Crystal record: Cs2Mg3SiAs4 (C222)

Cs2Mg3SiAs4 was derived from Rb2Mg3SiAs4 (C222; itself a constructed crystal) by replacing Rb by Cs.

The geometry is from r2SCAN (500 eV cutoff) under symmetry constraints. Single-point runs followed with the hybrid HSE06. Values from PBEsol and the machine-learned potential PET-OMat-S follow a separate relaxation.

Computing times, on virtual CPUs of a shared Intel Xeon server
Method | k-points | One run
r2SCAN | 5×5×4 | 4.1 min on 2 CPUs
PBEsol | 5×5×4 | 3.2 min on 1 CPU
HSE06 | 3×3×2 | 2 min on 1 CPU
DD-r2SCANH | 3×3×2 | 2.2 min on 2 CPUs
PET-OMat-S | n/a | under 1 s on 1 CPU
One run is the wall time to compute the 10-atom cell from scratch, at fixed geometry with those k-points, plus any analysis of its bands, orbitals and charges, which differs between methods. One run of DD-r2SCANH leaves out the run for its permittivity.

The crystal is orthorhombic (C222). Its primitive cell in extended XYZ format, in Å:
10
Lattice="3.0721 -7.5953 0 3.0721 7.5953 0 0 0 6.1354" pbc="T T T"
Mg 0 0 0
Mg 3.072 0 0
Mg 3.072 0 3.068
Si 0 0 3.068
As 1.392 1.443 4.456
As 4.753 -1.443 4.456
As 1.392 -1.443 1.679
As 4.753 1.443 1.679
Cs 1.536 3.798 1.516
Cs 1.536 -3.798 4.62

At 0 K, r2SCAN finds no imaginary vibration at the zone centre.

Property | Method and value
Band gap (eV) | r2SCAN gives 1.50, HSE06 gives 1.77, PBEsol gives 1.08
Formation energy (eV/atom) | r2SCAN gives −0.730, PBEsol gives −0.573, PET-OMat-S gives −0.567
Volume per atom (Å³) | r2SCAN gives 28.63, PBEsol gives 27.61, PET-OMat-S gives 29.32
Mean static permittivity | r2SCAN gives 11.5
Bulk modulus (GPa) | PBEsol gives 25, PET-OMat-S gives 23
Harmonic-mean electron mass (m_e) | PBEsol gives 0.225
Harmonic-mean hole mass (m_e) | r2SCAN gives 0.90, PBEsol gives 0.81
Mean electronic permittivity | r2SCAN gives 6.28

In r2SCAN the gap is indirect; the valence edge is mainly As p. The hybrid DD-r2SCANH in a DFT program disagrees on the band gap, giving 2.24 eV.